Relaxed structures from a DFT study of P at the Σ5 (310)[001] symmetric tilt grain boundary in fcc Ir

They can include metastable forms and reference structures, such as a clean host or a free molecule. Learned potentials proposed many of the starting structures, and made any amorphous part.

A periodic cell (Ir176P), relaxed in r2SCAN with the first 24 atoms held:
177
Lattice="7.69 6.0794 0 -7.69 6.0794 0 0 0 27.5599" pbc="T T T"
Ir -0.961 2.527 0.591
Ir 2.884 2.526 0.591
Ir -0.961 8.606 0.591
Ir 2.884 8.606 0.591
Ir -6.729 6.672 1.089
Ir -2.884 6.672 1.089
Ir 0.961 6.672 1.089
Ir 4.806 6.672 1.089
Ir -4.806 4.866 1.811
Ir -0.961 4.866 1.811
Ir 2.884 4.866 1.811
Ir -0.961 10.945 1.811
Ir -0.961 1.826 25.749
Ir -4.806 7.905 25.749
Ir -0.961 7.905 25.749
Ir 2.884 7.905 25.749
Ir -2.884 3.633 26.471
Ir 0.961 3.632 26.471
Ir -2.884 9.712 26.471
Ir 0.961 9.712 26.471
Ir -4.806 5.566 26.968
Ir -0.961 5.566 26.968
Ir 2.884 5.566 26.968
Ir 6.729 5.566 26.968
Ir -2.884 3.017 2.307
Ir 0.963 3.018 2.307
Ir -2.884 9.097 2.307
Ir 0.963 9.097 2.307
Ir -0.96 1.222 2.905
Ir -4.806 7.3 2.907
Ir -0.963 7.301 2.904
Ir 2.884 7.297 2.909
Ir -6.729 5.449 3.531
Ir -2.886 5.449 3.531
Ir 0.958 5.448 3.531
Ir 4.807 5.447 3.531
Ir -0.965 3.633 4.174
Ir 2.882 3.635 4.179
Ir -0.961 9.713 4.174
Ir 2.881 9.713 4.174
Ir 0.961 1.822 4.743
Ir -2.886 7.901 4.744
Ir 0.962 7.901 4.738
Ir 4.804 7.901 4.738
Ir -4.807 6.07 5.345
Ir -0.965 6.07 5.342
Ir 6.731 6.07 5.342
Ir 2.883 6.067 5.351
Ir -2.887 4.253 5.959
Ir 0.955 4.253 5.962
Ir 4.808 4.252 5.962
Ir 0.962 10.333 5.958
Ir -0.959 2.414 6.58
Ir 2.881 2.405 6.59
Ir -0.966 8.493 6.579
Ir 2.882 8.491 6.582
Ir -6.73 6.691 7.16
Ir -2.886 6.691 7.16
Ir 0.943 6.7 7.159
Ir 4.821 6.701 7.158
Ir -0.967 4.848 7.782
Ir -4.809 4.855 7.784
Ir 2.882 4.859 7.755
Ir -0.96 10.926 7.781
Ir -2.897 3.036 8.383
Ir 0.964 3.035 8.405
Ir -2.892 9.114 8.405
Ir 0.968 9.116 8.382
Ir -0.956 1.208 8.993
Ir -4.81 7.287 9.034
Ir -0.972 7.288 8.993
Ir 2.88 7.287 8.987
Ir 0.964 5.468 9.547
Ir 4.799 5.467 9.546
Ir -6.718 5.473 9.582
Ir -2.899 5.473 9.582
Ir -0.973 3.646 10.191
Ir 2.882 3.65 10.178
Ir -0.955 9.725 10.191
Ir 2.881 9.724 10.213
Ir 0.958 7.872 10.825
Ir 4.803 7.871 10.825
Ir 0.968 1.804 10.85
Ir -2.9 7.883 10.85
Ir -0.96 6.09 11.399
Ir 2.879 6.121 11.415
Ir 6.719 6.09 11.4
Ir -4.811 6.096 11.465
Ir -2.875 4.207 11.933
Ir 0.921 4.261 11.921
Ir 4.838 4.261 11.923
Ir 0.941 10.288 11.934
Ir -0.951 2.429 12.647
Ir -0.979 8.507 12.648
Ir 2.88 8.533 12.663
P 2.879 4.004 13.084
Ir -6.852 6.461 13.182
Ir -2.767 6.458 13.182
Ir 0.927 6.627 13.181
Ir 4.834 6.629 13.181
Ir -4.808 7.896 13.836
Ir -2.885 3.533 14.365
Ir 0.84 3.574 14.406
Ir 0.96 9.613 14.365
Ir -2.767 9.652 14.407
Ir 2.881 5.524 14.831
Ir -4.81 5.404 14.876
Ir -0.969 5.488 14.921
Ir 6.73 5.487 14.92
Ir 0.949 1.216 15.578
Ir -2.881 7.294 15.578
Ir 0.962 7.28 15.612
Ir 4.796 7.281 15.613
Ir -0.99 3.046 16.148
Ir -0.939 9.126 16.148
Ir 2.88 9.107 16.119
Ir 2.881 3.08 16.176
Ir -2.896 4.846 16.712
Ir 0.967 10.926 16.712
Ir 0.955 4.864 16.753
Ir 4.805 4.865 16.752
Ir -4.809 6.698 17.346
Ir -0.968 6.699 17.338
Ir 6.729 6.7 17.339
Ir 2.881 6.698 17.369
Ir -2.891 2.434 17.988
Ir 0.962 2.44 17.986
Ir -2.886 8.519 17.987
Ir 0.967 8.513 17.987
Ir -4.809 4.247 18.552
Ir -0.969 4.255 18.561
Ir 2.881 4.254 18.58
Ir -0.959 10.335 18.561
Ir -6.729 6.079 19.152
Ir -2.889 6.079 19.152
Ir 0.97 6.08 19.178
Ir 4.793 6.08 19.178
Ir -0.961 1.816 19.773
Ir -4.808 7.894 19.777
Ir -0.964 7.894 19.773
Ir 2.883 7.904 19.8
Ir -2.882 3.658 20.399
Ir 0.959 3.659 20.403
Ir -2.885 9.739 20.402
Ir 0.956 9.738 20.398
Ir -4.807 5.451 20.968
Ir -0.964 5.457 20.973
Ir 2.883 5.464 20.996
Ir 6.73 5.457 20.973
Ir 0.96 1.214 21.594
Ir -2.885 7.294 21.594
Ir 0.955 7.3 21.604
Ir 4.809 7.3 21.604
Ir -0.959 3.035 22.216
Ir 2.884 3.031 22.211
Ir -0.962 9.114 22.216
Ir 2.885 9.111 22.214
Ir -2.884 4.863 22.815
Ir 0.962 4.864 22.817
Ir 4.805 4.865 22.817
Ir 0.961 10.943 22.815
Ir -4.808 6.675 23.38
Ir -0.964 6.676 23.382
Ir 2.882 6.678 23.392
Ir 6.728 6.677 23.383
Ir -2.884 2.413 24.034
Ir 0.961 2.409 24.025
Ir -2.884 8.488 24.025
Ir 0.96 8.492 24.033
Ir -4.806 4.261 24.65
Ir -0.96 4.262 24.654
Ir 2.885 4.26 24.654
Ir -0.96 10.341 24.655
Ir -6.727 6.057 25.25
Ir -2.884 6.058 25.25
Ir 0.961 6.057 25.252
Ir 4.808 6.057 25.252

A periodic cell (Ir176P), relaxed in r2SCAN with the first 24 atoms held:
177
Lattice="7.69 6.0794 0 -7.69 6.0794 0 0 0 27.5599" pbc="T T T"
Ir -0.961 2.527 0.591
Ir 2.884 2.526 0.591
Ir -0.961 8.606 0.591
Ir 2.884 8.606 0.591
Ir -6.729 6.672 1.089
Ir -2.884 6.672 1.089
Ir 0.961 6.672 1.089
Ir 4.806 6.672 1.089
Ir -4.806 4.866 1.811
Ir -0.961 4.866 1.811
Ir 2.884 4.866 1.811
Ir -0.961 10.945 1.811
Ir -0.961 1.826 25.749
Ir -4.806 7.905 25.749
Ir -0.961 7.905 25.749
Ir 2.884 7.905 25.749
Ir -2.884 3.633 26.471
Ir 0.961 3.632 26.471
Ir -2.884 9.712 26.471
Ir 0.961 9.712 26.471
Ir -4.806 5.566 26.968
Ir -0.961 5.566 26.968
Ir 2.884 5.566 26.968
Ir 6.729 5.566 26.968
Ir -2.884 3.012 2.305
Ir 0.962 3.012 2.307
Ir -2.883 9.091 2.307
Ir 0.963 9.092 2.306
Ir -0.961 1.215 2.906
Ir -4.806 7.294 2.906
Ir -0.962 7.295 2.906
Ir 2.884 7.293 2.905
Ir -6.731 5.439 3.532
Ir -2.885 5.438 3.533
Ir 0.958 5.439 3.528
Ir 4.807 5.44 3.527
Ir -0.963 3.623 4.172
Ir 2.882 3.623 4.171
Ir -0.963 9.704 4.172
Ir 2.882 9.703 4.175
Ir 0.961 1.808 4.74
Ir -2.885 7.887 4.741
Ir 0.959 7.892 4.738
Ir 4.807 7.891 4.737
Ir -4.807 6.052 5.344
Ir -0.962 6.053 5.343
Ir 2.883 6.061 5.33
Ir 6.728 6.054 5.342
Ir -2.884 4.233 5.962
Ir 0.96 4.235 5.955
Ir 4.803 4.236 5.955
Ir 0.957 10.313 5.961
Ir -0.959 2.394 6.581
Ir 2.881 2.386 6.584
Ir -0.967 8.473 6.58
Ir 2.882 8.474 6.58
Ir 0.962 6.675 7.146
Ir 4.802 6.675 7.145
Ir -6.731 6.672 7.159
Ir -2.885 6.672 7.158
Ir 2.882 4.846 7.731
Ir -4.809 4.825 7.787
Ir -0.964 4.829 7.78
Ir -0.962 10.907 7.779
Ir -2.888 3.006 8.392
Ir 0.959 3.015 8.386
Ir -2.888 9.094 8.385
Ir 0.959 9.085 8.392
Ir -0.985 1.172 8.976
Ir -4.809 7.251 8.976
Ir -0.945 7.252 8.975
Ir 2.88 7.252 8.998
Ir -6.736 5.434 9.567
Ir -2.881 5.433 9.567
Ir 0.969 5.439 9.554
Ir 4.793 5.438 9.554
Ir -0.964 3.612 10.207
Ir 2.882 3.717 10.197
Ir -0.964 9.691 10.207
Ir 2.88 9.663 10.198
Ir 0.906 1.761 10.846
Ir -2.837 7.841 10.845
Ir 0.958 7.838 10.845
Ir 4.803 7.837 10.846
Ir -4.81 5.967 11.43
Ir -0.948 6.053 11.408
Ir 6.706 6.053 11.41
Ir 2.878 6.063 11.468
Ir -2.889 4.178 11.929
P -4.81 8.319 11.894
Ir 0.955 10.258 11.93
Ir 0.885 4.248 11.967
Ir 4.874 4.246 11.968
Ir -0.966 2.406 12.701
Ir -0.963 8.486 12.7
Ir 2.88 8.481 12.68
Ir -6.847 6.432 13.21
Ir -2.771 6.431 13.209
Ir 0.958 6.562 13.198
Ir 4.802 6.564 13.198
Ir -4.809 7.905 14.024
Ir -2.885 3.575 14.371
Ir 0.912 3.636 14.398
Ir -2.84 9.714 14.399
Ir 0.961 9.654 14.371
Ir -4.809 5.44 14.905
Ir -0.966 5.529 14.94
Ir 2.881 5.547 14.882
Ir 6.727 5.529 14.939
Ir 0.901 1.264 15.599
Ir -2.832 7.343 15.598
Ir 0.961 7.323 15.604
Ir 4.799 7.323 15.604
Ir -0.979 3.087 16.131
Ir -0.95 9.166 16.132
Ir 2.881 9.151 16.118
Ir 2.88 3.181 16.182
Ir -2.889 4.883 16.725
Ir 0.958 4.904 16.745
Ir 4.804 4.904 16.744
Ir 0.96 10.963 16.724
Ir -4.808 6.74 17.355
Ir -0.95 6.733 17.358
Ir 2.881 6.722 17.356
Ir 6.713 6.734 17.359
Ir -2.886 2.471 17.984
Ir 0.96 2.475 17.997
Ir 0.962 8.55 17.984
Ir -2.884 8.555 17.997
Ir -4.809 4.278 18.552
Ir -0.967 4.285 18.562
Ir 2.881 4.282 18.602
Ir -0.961 10.365 18.562
Ir -6.73 6.112 19.154
Ir -2.888 6.112 19.154
Ir 0.973 6.108 19.183
Ir 4.79 6.108 19.183
Ir -0.963 1.844 19.78
Ir -4.807 7.923 19.781
Ir -0.961 7.923 19.78
Ir 2.883 7.927 19.781
Ir -2.883 3.682 20.401
Ir 0.959 3.684 20.412
Ir -2.885 9.764 20.411
Ir 0.958 9.762 20.4
Ir -4.807 5.473 20.969
Ir -0.964 5.478 20.972
Ir 2.883 5.489 21.001
Ir 6.73 5.478 20.973
Ir 0.959 1.235 21.598
Ir -2.884 7.314 21.598
Ir 0.958 7.321 21.604
Ir 4.807 7.321 21.604
Ir 2.884 3.048 22.217
Ir -0.961 3.052 22.219
Ir -0.961 9.132 22.218
Ir 2.885 9.129 22.216
Ir -2.884 4.877 22.816
Ir 0.961 4.88 22.822
Ir 4.805 4.881 22.822
Ir 0.962 10.957 22.816
Ir -4.808 6.687 23.38
Ir -0.962 6.689 23.383
Ir 2.882 6.692 23.393
Ir 6.727 6.689 23.383
Ir -2.884 2.422 24.035
Ir 0.961 2.419 24.028
Ir -2.884 8.499 24.028
Ir 0.961 8.502 24.034
Ir -4.806 4.27 24.653
Ir -0.961 4.269 24.656
Ir 2.885 4.268 24.655
Ir -0.959 10.348 24.655
Ir -6.727 6.063 25.251
Ir -2.883 6.064 25.251
Ir 0.961 6.063 25.255
Ir 4.808 6.063 25.255

A periodic cell (Ir176P), relaxed in r2SCAN with the first 24 atoms held:
177
Lattice="7.69 6.0794 0 -7.69 6.0794 0 0 0 27.5599" pbc="T T T"
Ir -0.961 2.527 0.591
Ir 2.884 2.526 0.591
Ir -0.961 8.606 0.591
Ir 2.884 8.606 0.591
Ir -6.729 6.672 1.089
Ir -2.884 6.672 1.089
Ir 0.961 6.672 1.089
Ir 4.806 6.672 1.089
Ir -4.806 4.866 1.811
Ir -0.961 4.866 1.811
Ir 2.884 4.866 1.811
Ir -0.961 10.945 1.811
Ir -0.961 1.826 25.749
Ir -4.806 7.905 25.749
Ir -0.961 7.905 25.749
Ir 2.884 7.905 25.749
Ir -2.884 3.633 26.471
Ir 0.961 3.632 26.471
Ir -2.884 9.712 26.471
Ir 0.961 9.712 26.471
Ir -4.806 5.566 26.968
Ir -0.961 5.566 26.968
Ir 2.884 5.566 26.968
Ir 6.729 5.566 26.968
Ir -2.883 3.021 2.305
Ir 0.963 3.019 2.307
Ir -2.884 9.099 2.307
Ir 0.962 9.1 2.306
Ir -0.961 1.224 2.905
Ir -4.806 7.302 2.907
Ir -0.961 7.304 2.905
Ir 2.884 7.305 2.903
Ir -6.73 5.451 3.53
Ir -2.885 5.451 3.53
Ir 0.96 5.451 3.53
Ir 4.804 5.452 3.53
Ir -0.962 3.639 4.175
Ir 2.882 3.637 4.177
Ir -0.964 9.718 4.175
Ir 2.882 9.718 4.176
Ir 0.961 1.825 4.742
Ir -2.884 7.905 4.742
Ir 0.959 7.907 4.737
Ir 4.807 7.907 4.737
Ir -4.807 6.074 5.345
Ir -0.962 6.076 5.34
Ir 2.883 6.077 5.337
Ir 6.727 6.076 5.341
Ir -2.885 4.26 5.96
Ir 0.961 4.26 5.959
Ir 4.803 4.26 5.959
Ir 0.959 10.34 5.959
Ir -0.962 2.419 6.586
Ir 2.881 2.416 6.587
Ir -0.965 8.498 6.585
Ir 2.882 8.499 6.581
Ir 0.96 6.702 7.146
Ir 4.803 6.702 7.147
Ir -6.732 6.701 7.155
Ir -2.885 6.702 7.155
Ir -4.808 4.857 7.778
Ir -0.964 4.864 7.777
Ir 2.882 4.865 7.769
Ir -0.963 10.943 7.776
Ir -2.886 3.043 8.39
Ir 0.958 3.051 8.397
Ir -2.887 9.13 8.397
Ir 0.957 9.123 8.391
Ir -0.961 1.214 8.993
Ir -4.81 7.294 9
Ir -0.967 7.293 8.993
Ir 2.88 7.294 8.987
Ir -6.722 5.478 9.566
Ir -2.894 5.478 9.566
Ir 0.963 5.492 9.565
Ir 4.8 5.492 9.564
Ir -0.977 3.671 10.197
Ir 2.882 3.699 10.195
Ir -0.951 9.75 10.198
Ir 2.881 9.726 10.211
Ir 0.961 1.813 10.829
Ir -2.893 7.893 10.829
Ir 0.966 7.899 10.819
Ir 4.795 7.899 10.82
Ir -4.81 6.047 11.423
Ir -0.98 6.097 11.423
Ir 2.879 6.121 11.447
Ir 6.737 6.097 11.423
Ir 0.918 4.275 11.924
Ir 4.838 4.275 11.925
Ir -2.895 4.251 11.952
Ir 0.962 10.331 11.952
Ir 2.878 2.422 12.547
Ir -0.982 2.434 12.598
Ir -0.946 8.514 12.597
Ir 2.879 8.529 12.698
Ir -6.734 6.592 13.187
Ir -2.886 6.592 13.187
Ir 0.892 6.645 13.157
Ir 4.868 6.646 13.157
P 2.887 3.986 14.159
Ir 0.748 3.374 14.335
Ir -2.667 9.446 14.335
Ir -2.863 3.551 14.369
Ir 0.939 9.629 14.37
Ir 2.879 6.069 14.784
Ir -4.809 5.469 14.879
Ir -0.961 5.452 14.897
Ir 6.723 5.45 14.896
Ir 0.944 1.139 15.633
Ir -2.874 7.216 15.634
Ir 0.844 7.325 15.614
Ir 4.913 7.325 15.615
Ir 2.881 9.126 16.102
Ir 2.881 2.965 16.238
Ir -0.975 3.057 16.185
Ir -0.951 9.138 16.187
Ir -2.892 4.818 16.729
Ir 0.988 4.863 16.694
Ir 4.772 4.862 16.694
Ir 0.965 10.899 16.729
Ir -4.81 6.635 17.353
Ir -0.963 6.682 17.364
Ir 2.883 6.719 17.356
Ir 6.725 6.683 17.364
Ir -2.893 2.426 18.013
Ir 0.963 2.427 17.985
Ir -2.888 8.507 17.985
Ir 0.967 8.506 18.012
Ir -4.809 4.233 18.565
Ir -0.952 4.246 18.567
Ir 2.881 4.259 18.556
Ir -0.975 10.326 18.568
Ir -6.732 6.065 19.171
Ir -2.885 6.065 19.17
Ir 0.971 6.072 19.157
Ir 4.791 6.072 19.156
Ir -0.959 1.805 19.783
Ir -4.807 7.881 19.779
Ir -0.965 7.884 19.783
Ir 2.883 7.893 19.805
Ir 0.959 3.648 20.405
Ir -2.876 3.653 20.406
Ir -2.885 9.728 20.404
Ir 0.95 9.733 20.405
Ir -4.807 5.444 20.981
Ir 2.882 5.442 20.983
Ir -0.953 5.452 20.977
Ir 6.719 5.451 20.978
Ir 0.959 1.208 21.599
Ir -2.884 7.287 21.599
Ir 0.963 7.288 21.601
Ir 4.801 7.288 21.601
Ir -0.96 3.026 22.217
Ir 2.884 3.023 22.214
Ir -0.963 9.105 22.217
Ir 2.884 9.111 22.221
Ir -2.882 4.86 22.82
Ir 0.963 4.856 22.82
Ir 4.805 4.856 22.819
Ir 0.959 10.94 22.82
Ir -4.808 6.67 23.384
Ir -0.963 6.671 23.387
Ir 2.882 6.671 23.385
Ir 6.726 6.672 23.387
Ir -2.882 2.407 24.031
Ir 0.96 2.405 24.029
Ir -2.884 8.483 24.029
Ir 0.96 8.486 24.03
Ir -4.806 4.259 24.654
Ir -0.96 4.26 24.654
Ir 2.885 4.256 24.653
Ir -0.96 10.339 24.654
Ir -6.727 6.056 25.254
Ir -2.884 6.055 25.254
Ir 0.962 6.055 25.252
Ir 4.806 6.055 25.251

A periodic cell (Ir175P), relaxed in r2SCAN with the first 24 atoms held:
176
Lattice="7.69 6.0794 0 -7.69 6.0794 0 0 0 27.5599" pbc="T T T"
Ir -0.961 2.527 0.591
Ir 2.884 2.526 0.591
Ir -0.961 8.606 0.591
Ir 2.884 8.606 0.591
Ir -6.729 6.672 1.089
Ir -2.884 6.672 1.089
Ir 0.961 6.672 1.089
Ir 4.806 6.672 1.089
Ir -4.806 4.866 1.811
Ir -0.961 4.866 1.811
Ir 2.884 4.866 1.811
Ir -0.961 10.945 1.811
Ir -0.961 1.826 25.749
Ir -4.806 7.905 25.749
Ir -0.961 7.905 25.749
Ir 2.884 7.905 25.749
Ir -2.884 3.633 26.471
Ir 0.961 3.632 26.471
Ir -2.884 9.712 26.471
Ir 0.961 9.712 26.471
Ir -4.806 5.566 26.968
Ir -0.961 5.566 26.968
Ir 2.884 5.566 26.968
Ir 6.729 5.566 26.968
Ir -2.883 3.012 2.32
Ir 0.962 3.015 2.32
Ir -2.883 9.091 2.318
Ir 0.962 9.094 2.319
Ir -0.959 1.217 2.918
Ir -4.807 7.298 2.916
Ir -0.959 7.298 2.916
Ir 2.882 7.296 2.919
Ir -6.731 5.443 3.545
Ir -2.886 5.445 3.543
Ir 0.96 5.443 3.546
Ir 4.805 5.444 3.546
Ir -0.965 3.63 4.188
Ir 2.883 3.631 4.193
Ir -0.964 9.71 4.193
Ir 2.884 9.711 4.189
Ir 0.963 1.817 4.761
Ir -2.884 7.895 4.762
Ir 0.958 7.896 4.761
Ir 4.805 7.898 4.779
Ir -4.807 6.064 5.363
Ir -0.963 6.064 5.364
Ir 2.885 6.062 5.367
Ir 6.726 6.062 5.368
Ir -2.885 4.248 5.979
Ir 0.963 4.247 5.984
Ir 4.804 4.239 5.988
Ir 0.956 10.326 5.984
Ir -0.95 2.411 6.614
Ir 2.887 2.406 6.618
Ir -0.967 8.485 6.618
Ir 2.868 8.491 6.615
Ir -6.727 6.683 7.184
Ir -2.887 6.691 7.186
Ir 0.955 6.683 7.184
Ir 4.804 6.689 7.18
Ir -4.809 4.847 7.808
Ir -0.962 4.847 7.807
Ir 2.884 4.842 7.816
Ir -0.967 10.92 7.817
Ir -2.887 3.028 8.427
Ir 0.964 3.027 8.423
Ir 0.953 9.107 8.422
Ir -2.887 9.11 8.457
Ir -0.955 1.195 9.019
Ir -4.807 7.276 9.035
Ir -0.966 7.275 9.035
Ir 2.869 7.275 9.021
Ir -2.887 5.447 9.594
Ir -6.738 5.451 9.601
Ir 0.966 5.451 9.601
Ir 4.803 5.476 9.583
Ir -0.959 3.63 10.237
Ir 2.876 9.711 10.236
Ir 2.947 3.668 10.361
Ir -1.029 9.746 10.358
Ir 0.979 1.802 10.874
Ir -2.886 7.84 10.887
Ir 4.802 7.844 10.888
Ir 0.935 7.881 10.874
Ir 2.827 6.124 11.44
Ir 6.776 6.123 11.439
Ir -4.815 6.051 11.46
Ir -0.962 6.05 11.462
P 4.805 4.107 11.896
Ir -2.888 4.206 11.954
Ir 0.941 4.221 11.984
Ir 0.972 10.301 11.985
Ir 2.855 2.341 12.75
Ir -0.98 2.406 12.727
Ir 2.896 8.486 12.727
Ir -0.939 8.418 12.751
Ir 4.802 6.334 13.12
Ir -2.888 6.523 13.193
Ir -6.723 6.567 13.197
Ir 0.949 6.566 13.197
Ir -2.886 9.749 14.191
Ir -2.885 3.584 14.365
Ir 0.952 3.57 14.381
Ir 0.967 9.65 14.381
Ir -4.811 5.499 14.874
Ir -0.962 5.499 14.874
Ir 2.846 5.503 14.869
Ir 6.761 5.503 14.868
Ir 4.802 7.301 15.523
Ir 0.956 1.229 15.587
Ir -2.888 7.339 15.557
Ir 0.959 7.308 15.586
Ir 2.906 3.089 16.048
Ir -0.991 9.169 16.047
Ir -0.969 3.079 16.086
Ir 2.885 9.158 16.086
Ir -2.888 4.882 16.69
Ir 0.956 4.874 16.695
Ir 4.803 4.881 16.673
Ir 0.959 10.954 16.695
Ir -4.802 6.733 17.303
Ir -0.971 6.734 17.303
Ir 2.887 6.723 17.299
Ir 6.721 6.724 17.299
Ir -2.885 2.457 17.94
Ir 0.971 2.462 17.95
Ir -2.885 8.54 17.949
Ir 0.95 8.542 17.95
Ir -4.808 4.267 18.527
Ir -0.965 4.267 18.527
Ir 2.885 4.267 18.518
Ir -0.969 10.347 18.518
Ir -6.731 6.101 19.127
Ir -2.887 6.1 19.129
Ir 0.957 6.101 19.127
Ir 4.803 6.099 19.118
Ir -0.958 1.834 19.74
Ir -4.806 7.914 19.747
Ir -0.964 7.914 19.747
Ir 2.878 7.913 19.741
Ir -2.886 3.67 20.371
Ir 0.961 3.675 20.375
Ir -2.886 9.754 20.375
Ir 0.958 9.754 20.375
Ir -4.808 5.468 20.946
Ir -0.962 5.468 20.946
Ir 2.882 5.469 20.944
Ir 6.728 5.469 20.944
Ir 0.961 1.229 21.573
Ir -2.885 7.308 21.575
Ir 0.958 7.309 21.574
Ir 4.805 7.306 21.567
Ir -0.961 3.041 22.192
Ir 2.884 3.043 22.194
Ir -0.962 9.122 22.194
Ir 2.883 9.121 22.193
Ir -2.884 4.87 22.795
Ir 0.961 4.872 22.798
Ir 4.806 4.872 22.797
Ir 0.961 10.951 22.798
Ir -4.808 6.684 23.367
Ir -0.963 6.683 23.367
Ir 2.882 6.684 23.364
Ir 6.726 6.684 23.365
Ir -2.884 2.415 24.015
Ir 0.96 2.414 24.017
Ir -2.884 8.494 24.017
Ir 0.961 8.493 24.017
Ir -4.806 4.266 24.641
Ir -0.96 4.265 24.641
Ir 2.885 4.266 24.642
Ir -0.961 10.345 24.642
Ir -6.728 6.059 25.24
Ir -2.883 6.058 25.241
Ir 0.963 6.06 25.241
Ir 4.808 6.059 25.239

A periodic cell (Ir175P), relaxed in r2SCAN with the first 24 atoms held:
176
Lattice="7.69 6.0794 0 -7.69 6.0794 0 0 0 27.5599" pbc="T T T"
Ir -0.961 2.527 0.591
Ir 2.884 2.526 0.591
Ir -0.961 8.606 0.591
Ir 2.884 8.606 0.591
Ir -6.729 6.672 1.089
Ir -2.884 6.672 1.089
Ir 0.961 6.672 1.089
Ir 4.806 6.672 1.089
Ir -4.806 4.866 1.811
Ir -0.961 4.866 1.811
Ir 2.884 4.866 1.811
Ir -0.961 10.945 1.811
Ir -0.961 1.826 25.749
Ir -4.806 7.905 25.749
Ir -0.961 7.905 25.749
Ir 2.884 7.905 25.749
Ir -2.884 3.633 26.471
Ir 0.961 3.632 26.471
Ir -2.884 9.712 26.471
Ir 0.961 9.712 26.471
Ir -4.806 5.566 26.968
Ir -0.961 5.566 26.968
Ir 2.884 5.566 26.968
Ir 6.729 5.566 26.968
Ir -2.883 3.022 2.317
Ir 0.962 3.021 2.317
Ir -2.882 9.1 2.32
Ir 0.963 9.101 2.317
Ir -0.962 1.226 2.917
Ir -4.807 7.307 2.916
Ir -0.961 7.307 2.916
Ir 2.884 7.306 2.916
Ir -6.731 5.455 3.543
Ir -2.885 5.456 3.543
Ir 0.96 5.456 3.542
Ir 4.804 5.453 3.546
Ir -0.963 3.645 4.191
Ir 2.88 3.644 4.194
Ir -0.961 9.722 4.193
Ir 2.882 9.724 4.19
Ir 0.96 1.833 4.76
Ir -2.884 7.914 4.76
Ir 0.961 7.913 4.76
Ir 4.806 7.914 4.76
Ir -4.806 6.085 5.363
Ir -0.962 6.085 5.363
Ir 2.882 6.084 5.364
Ir 6.728 6.084 5.364
Ir -2.885 4.27 5.983
Ir 0.957 4.27 5.985
Ir 4.805 4.271 5.992
Ir 0.963 10.35 5.984
Ir -0.964 2.431 6.61
Ir 2.88 2.43 6.614
Ir -0.962 8.51 6.614
Ir 2.882 8.511 6.61
Ir -6.727 6.717 7.183
Ir -2.886 6.714 7.185
Ir 0.955 6.717 7.183
Ir 4.804 6.717 7.181
Ir -4.805 4.878 7.814
Ir -0.966 4.878 7.814
Ir 2.875 4.875 7.814
Ir -0.956 10.955 7.814
Ir -2.887 3.067 8.432
Ir 0.956 3.059 8.431
Ir -2.887 9.145 8.421
Ir 0.96 9.139 8.431
Ir -0.962 1.238 9.031
Ir -4.805 7.31 9.037
Ir -0.97 7.31 9.037
Ir 2.878 7.317 9.031
Ir -6.73 5.501 9.599
Ir -2.885 5.497 9.613
Ir 0.959 5.501 9.598
Ir 4.804 5.503 9.594
Ir -0.966 9.757 10.248
Ir -0.964 3.692 10.254
Ir 2.882 3.679 10.25
Ir 2.88 9.772 10.254
Ir 0.971 1.835 10.875
Ir -2.889 7.927 10.905
Ir 0.944 7.913 10.875
Ir 4.803 7.905 10.862
Ir -4.81 6.114 11.533
Ir -0.967 6.116 11.535
Ir 2.88 6.124 11.459
Ir 6.724 6.122 11.46
Ir -2.888 4.28 12.012
Ir 0.964 4.271 11.982
Ir 4.801 4.288 11.971
Ir 0.948 10.35 11.981
Ir -0.967 2.448 12.682
Ir 2.883 8.528 12.68
Ir 2.846 2.533 12.759
Ir -0.931 8.617 12.757
P -2.888 6.53 12.878
Ir -6.756 6.618 13.2
Ir 0.983 6.619 13.201
Ir 4.803 6.613 13.198
Ir -2.885 3.488 14.387
Ir 0.946 3.525 14.38
Ir 0.971 9.602 14.38
Ir -2.885 9.709 14.367
Ir -4.878 5.4 14.903
Ir -0.898 5.403 14.902
Ir 2.875 5.489 14.871
Ir 6.732 5.488 14.871
Ir -2.892 7.195 15.033
Ir 0.96 1.192 15.608
Ir 0.952 7.27 15.609
Ir 4.802 7.251 15.618
Ir -0.965 3.021 16.108
Ir 2.9 3.027 16.072
Ir -0.984 9.106 16.072
Ir 2.88 9.1 16.108
Ir 0.96 4.824 16.696
Ir 4.802 4.828 16.709
Ir -2.888 4.871 16.651
Ir 0.955 10.903 16.696
Ir -4.796 6.688 17.283
Ir -0.977 6.687 17.286
Ir 2.876 6.68 17.336
Ir 6.73 6.68 17.335
Ir -2.885 8.472 17.917
Ir -2.885 2.428 17.969
Ir 0.972 2.42 17.965
Ir 0.948 8.5 17.965
Ir -4.799 4.238 18.53
Ir -0.974 4.238 18.53
Ir 2.877 4.224 18.52
Ir -0.96 10.303 18.52
Ir -6.724 6.065 19.137
Ir -2.887 6.073 19.113
Ir 0.951 6.066 19.137
Ir 4.803 6.067 19.139
Ir -4.803 7.879 19.744
Ir -0.969 7.879 19.745
Ir -0.961 1.805 19.757
Ir 2.881 7.885 19.758
Ir -2.886 3.649 20.38
Ir 0.957 3.641 20.38
Ir -2.885 9.714 20.361
Ir 0.961 9.721 20.38
Ir 2.87 5.443 20.939
Ir 6.74 5.442 20.939
Ir -4.804 5.443 20.951
Ir -0.966 5.443 20.951
Ir 0.961 1.207 21.579
Ir -2.886 7.283 21.573
Ir 0.957 7.287 21.579
Ir 4.804 7.285 21.58
Ir -0.964 3.024 22.2
Ir 2.882 3.024 22.195
Ir -0.961 9.103 22.195
Ir 2.886 9.104 22.201
Ir 4.805 4.849 22.782
Ir -2.884 4.856 22.804
Ir 0.957 4.855 22.802
Ir 0.964 10.934 22.802
Ir -4.807 6.671 23.369
Ir -0.963 6.671 23.37
Ir 2.882 6.667 23.366
Ir 6.727 6.667 23.366
Ir -2.884 2.402 24.018
Ir 0.961 2.402 24.017
Ir -2.884 8.483 24.014
Ir 0.96 8.482 24.016
Ir -4.805 4.258 24.645
Ir -0.961 4.258 24.645
Ir 2.883 4.257 24.642
Ir -0.958 10.336 24.643
Ir 4.807 6.049 25.236
Ir -6.728 6.053 25.242
Ir -2.883 6.054 25.244
Ir 0.962 6.053 25.242
